Relaxed structures from a DFT study of an adlayer of atomic P on Ni(111)

They can include metastable forms and reference structures, such as a clean host or a free molecule. Learned potentials proposed many of the starting structures, and made any amorphous part.

A slab (Ni64P14, net moment 30.5 μB), relaxed in rev-vdW-DF2 with the first 32 atoms held:
78
Lattice="9.8909 0 0 -4.9455 8.5658 0 0 0 22.5" pbc="T T F"
Ni 0 0 6
Ni 2.473 0 6
Ni 4.946 0 6
Ni 7.418 0 6
Ni -1.236 2.141 6
Ni 1.236 2.141 6
Ni 3.709 2.141 6
Ni 6.182 2.141 6
Ni -2.473 4.283 6
Ni 0 4.283 6
Ni 2.473 4.283 6
Ni 4.946 4.283 6
Ni -3.709 6.424 6
Ni -1.236 6.424 6
Ni 1.236 6.424 6
Ni 3.709 6.424 6
Ni 0 1.428 8.019
Ni 2.473 1.428 8.019
Ni 4.946 1.428 8.019
Ni 7.418 1.428 8.019
Ni -1.236 3.569 8.019
Ni 1.236 3.569 8.019
Ni 3.709 3.569 8.019
Ni 6.182 3.569 8.019
Ni -2.473 5.71 8.019
Ni 0 5.71 8.019
Ni 2.473 5.71 8.019
Ni 4.946 5.71 8.019
Ni -3.709 7.852 8.019
Ni -1.236 7.852 8.019
Ni 1.236 7.852 8.019
Ni 3.709 7.852 8.019
Ni 1.232 0.724 10.019
Ni 3.73 0.721 10.001
Ni 6.201 0.717 10.044
Ni 8.652 0.71 10.034
Ni 0.01 2.828 10.028
Ni 4.952 2.837 10.026
Ni 7.418 2.852 10.044
Ni -1.241 5.007 10.022
Ni 1.26 5.007 10
Ni 3.705 5.003 10.017
Ni 6.194 5.002 10.018
Ni -2.462 7.118 10.036
Ni 4.951 7.123 10.044
Ni 2.47 2.843 10.079
Ni -0.001 7.126 10.063
Ni 2.486 7.143 10.055
Ni 0.01 4.282 11.93
Ni -2.46 8.563 11.947
Ni 4.973 0.01 12.045
Ni 4.964 4.286 11.973
Ni 4.943 8.555 12.036
Ni 8.629 2.138 12.099
Ni -2.469 4.295 12.098
Ni 2.499 4.279 12.099
Ni 1.279 6.427 12.102
Ni 7.429 0 12.162
Ni 6.206 2.144 12.163
Ni 3.735 2.15 12.151
Ni -3.704 6.415 12.158
Ni 3.718 6.428 12.166
Ni 1.212 2.115 12.266
Ni -1.189 6.449 12.268
P 2.707 1.103 13.848
P 1.047 3.859 13.814
P -1.012 4.727 13.821
P 9.131 0.955 13.896
P 3.975 3.747 13.907
P 5.945 4.823 13.917
P 4.881 7.29 13.95
P -2.661 7.467 13.857
P 0.866 7.654 13.895
P 5.045 1.3 13.951
P 7.384 2.969 13.987
P 2.531 5.613 13.989
P -0.939 6.623 15.044
P 1.013 1.975 15.057

A slab (Ni64P16, net moment 30.4 μB), relaxed in rev-vdW-DF2 with the first 32 atoms held:
80
Lattice="9.8909 0 0 -4.9455 8.5658 0 0 0 22.5" pbc="T T F"
Ni 0 0 6
Ni 2.473 0 6
Ni 4.946 0 6
Ni 7.418 0 6
Ni -1.236 2.141 6
Ni 1.236 2.141 6
Ni 3.709 2.141 6
Ni 6.182 2.141 6
Ni -2.473 4.283 6
Ni 0 4.283 6
Ni 2.473 4.283 6
Ni 4.946 4.283 6
Ni -3.709 6.424 6
Ni -1.236 6.424 6
Ni 1.236 6.424 6
Ni 3.709 6.424 6
Ni 0 1.428 8.019
Ni 2.473 1.428 8.019
Ni 4.946 1.428 8.019
Ni 7.418 1.428 8.019
Ni -1.236 3.569 8.019
Ni 1.236 3.569 8.019
Ni 3.709 3.569 8.019
Ni 6.182 3.569 8.019
Ni -2.473 5.71 8.019
Ni 0 5.71 8.019
Ni 2.473 5.71 8.019
Ni 4.946 5.71 8.019
Ni -3.709 7.852 8.019
Ni -1.236 7.852 8.019
Ni 1.236 7.852 8.019
Ni 3.709 7.852 8.019
Ni 1.222 0.709 10.018
Ni 6.175 0.696 10.018
Ni 0 2.84 9.997
Ni 4.937 2.855 9.997
Ni -1.25 4.992 10.018
Ni 3.703 4.979 10.018
Ni -2.473 7.123 9.997
Ni 2.464 7.138 9.997
Ni 3.742 0.721 10.054
Ni 8.677 0.708 10.069
Ni 2.483 2.874 10.07
Ni 7.444 2.875 10.053
Ni 1.269 5.004 10.054
Ni 6.205 4.991 10.069
Ni 0.01 7.157 10.069
Ni 4.972 7.158 10.053
Ni 6.178 2.129 11.938
Ni -0.004 4.268 11.941
Ni 3.706 6.413 11.938
Ni -2.476 8.55 11.941
Ni 1.228 2.127 12.024
Ni 4.938 4.265 12.028
Ni -1.244 6.409 12.024
Ni 2.466 8.548 12.029
Ni 3.7 2.14 12.136
Ni 8.658 2.117 12.133
Ni 1.227 6.424 12.135
Ni 6.185 6.4 12.135
Ni 2.462 4.28 12.444
Ni 7.421 4.261 12.443
Ni 4.948 8.545 12.443
Ni -0.011 8.562 12.448
P 1.761 0.916 13.8
P 6.626 1.05 13.799
P 5.711 3.197 13.801
P 0.689 3.33 13.805
P -0.712 5.198 13.803
P 4.154 5.333 13.798
P 3.24 7.481 13.803
P -1.783 7.612 13.805
P 8.707 2.029 14.365
P 3.644 2.221 14.371
P 6.234 6.311 14.368
P 1.171 6.505 14.368
P 9.805 0.111 14.939
P 2.536 4.139 14.939
P 7.333 4.393 14.939
P 0.064 8.421 14.941
